Relaxed surfaces of SnZnAlCu3O6 (C2)

Miller indices refer to the conventional cell with roughly a = 5.3 Å, b = 9.1 Å, c = 6.0 Å, beta = 107.0°. A slab's termination, or an adsorbate's site, needn't be the most stable one. Unless it was free, the lattice is the bulk crystal's, which may come from another functional.

A (100) slab (5 Al, 15 Cu, 30 O, 5 Sn and 5 Zn atoms), relaxed in r2SCAN:
60
Lattice="5.9912 0 0 0 9.1399 0 0 0 25.6707" pbc="T T F"
O 5.705 7.65 7.157
O 5.709 4.334 7.328
O 5.707 1.614 7.399
Cu 1.5 1.616 7.812
Cu 1.476 4.336 7.836
Zn 4.9 5.997 7.801
Sn 4.585 0.003 7.854
Cu 1.423 7.741 7.869
Al 4.651 3.036 7.952
O 3.324 1.635 8.066
O 3.288 4.391 8.249
O 3.186 7.725 8.404
O 4.912 3.04 9.779
O 4.854 6.203 9.865
O 4.874 9.041 9.871
Zn 3.634 1.526 10.34
Sn 3.619 4.594 10.282
Cu 0.647 6.223 10.338
Al 3.644 7.631 10.284
Cu 0.652 3.042 10.402
Cu 0.66 9.042 10.358
O 2.442 6.217 10.74
O 2.441 9.035 10.815
O 2.39 3.085 10.978
O 4.142 7.648 12.174
O 4.092 4.47 12.312
O 4.08 1.628 12.406
Sn 2.876 0.002 12.835
Cu 5.872 1.635 12.835
Al 2.876 3.067 12.835
Cu 5.872 4.478 12.835
Zn 2.876 6.103 12.835
Cu 5.872 7.629 12.835
O 1.673 1.628 13.265
O 1.661 4.47 13.359
O 1.61 7.648 13.497
O 3.363 3.085 14.693
O 3.311 6.217 14.93
O 3.312 9.035 14.856
Zn 2.118 1.526 15.33
Cu 5.101 3.042 15.269
Cu 5.106 6.223 15.332
Cu 5.093 9.042 15.313
Sn 2.133 4.594 15.389
Al 2.109 7.631 15.386
O 0.898 6.203 15.806
O 0.879 9.041 15.8
O 0.841 3.04 15.892
O 2.567 7.725 17.267
O 2.465 4.391 17.422
O 2.428 1.635 17.605
Al 1.102 3.036 17.719
Sn 1.167 0.003 17.816
Cu 4.277 4.336 17.834
Cu 4.329 7.741 17.802
Cu 4.252 1.616 17.859
Zn 0.853 5.997 17.869
O 0.046 1.614 18.272
O 0.044 4.334 18.343
O 0.047 7.65 18.514

A (13-1) slab (5 Al, 15 Cu, 30 O, 5 Sn and 5 Zn atoms), relaxed in r2SCAN with the first 18 atoms held:
60
Lattice="6.711 0 0 -2.5818 8.1484 0 0 0 25.7002" pbc="T T F"
O 4.476 1.035 10.785
O 0.629 6.658 10.835
O -0.777 3.779 10.993
O 2.294 0.502 12.185
O 3.782 3.336 12.343
O -1.634 5.848 12.395
Cu 0.774 1.37 12.768
Cu 2.15 4.039 12.837
Sn 0.171 6.747 12.85
Zn 4.129 1.314 12.85
Al -1.205 4.03 12.851
Cu 3.526 6.677 12.953
O 0.518 4.759 13.307
O 5.964 2.234 13.358
O 1.976 7.503 13.515
O 5.047 4.225 14.707
O 3.701 1.423 14.917
O -0.176 7.059 14.866
O 0.906 1.214 7.169
O 2.445 4.118 7.341
O 3.643 6.567 7.403
Cu -0.596 2.079 7.819
Zn 2.428 2.264 7.823
Cu 0.804 4.815 7.767
Sn -1.357 7.524 7.865
Al 3.972 4.822 7.951
Cu 2.087 7.369 7.959
O -0.908 5.499 8.054
O 4.581 3.007 8.285
O 3.104 0.068 8.421
O 3.721 4.966 9.774
O 2.326 2.131 9.896
O -1.556 7.735 9.885
Al 2.752 0.31 10.313
Sn 4.148 3.009 10.313
Zn -1.151 5.724 10.33
Cu 2.183 5.827 10.317
Cu 6.105 0.292 10.375
Cu 0.778 2.952 10.464
Cu 3.51 5.081 15.251
Cu -1.811 7.766 15.329
Cu 2.157 2.289 15.39
Sn 5.488 2.325 15.385
Zn 0.141 5.067 15.358
Al 1.54 7.761 15.397
O 5.853 0.334 15.811
O 1.984 5.949 15.829
O 0.611 3.141 15.918
O 1.104 7.909 17.279
O 5.254 2.646 17.419
Al 0.367 3.253 17.745
O -0.208 5.109 17.653
Cu 2.183 0.71 17.784
Cu 3.595 3.361 17.8
Sn 1.666 5.995 17.842
Zn 5.925 0.504 17.885
Cu -1.837 5.933 17.989
O 1.958 4.046 18.28
O 0.704 1.614 18.369
O 3.341 6.81 18.543

A (010) slab (3 Al, 9 Cu, 18 O, 3 Sn and 3 Zn atoms), relaxed in r2SCAN with the first 12 atoms held:
36
Lattice="5.273 0 0 1.7696 5.7239 0 0 0 26.5671" pbc="T T F"
O 3.423 1.019 11.714
Cu 3.521 2.862 11.71
O 3.619 4.705 11.714
Zn 0 0 11.809
Sn 2.637 0 13.332
O 0.842 1.018 13.459
Cu 0.885 2.862 13.457
O 6.201 4.706 13.459
O 3.64 1.021 14.826
Cu 3.521 2.862 14.84
O 3.402 4.703 14.826
Al 0 0 14.857
O 1.038 1.031 7.242
O 6.005 4.693 7.242
Zn 2.637 0 7.326
Cu 0.885 2.862 7.366
Sn 0 0 8.675
O 3.51 1.042 8.935
O 3.533 4.682 8.935
Cu 3.521 2.862 8.966
Cu 0.885 2.862 10.244
Al 2.637 0 10.276
O 0.997 1.013 10.271
O 6.046 4.711 10.271
Zn 2.637 0 16.275
O 0.794 1.009 16.336
Cu 0.885 2.862 16.307
O 6.249 4.714 16.336
Cu 3.521 2.862 17.82
Sn 0 0 17.979
O 3.527 1.056 17.969
O 3.516 4.668 17.969
Al 2.637 0 19.096
Cu 0.885 2.862 19.328
O 1.187 0.992 19.429
O 5.856 4.732 19.429
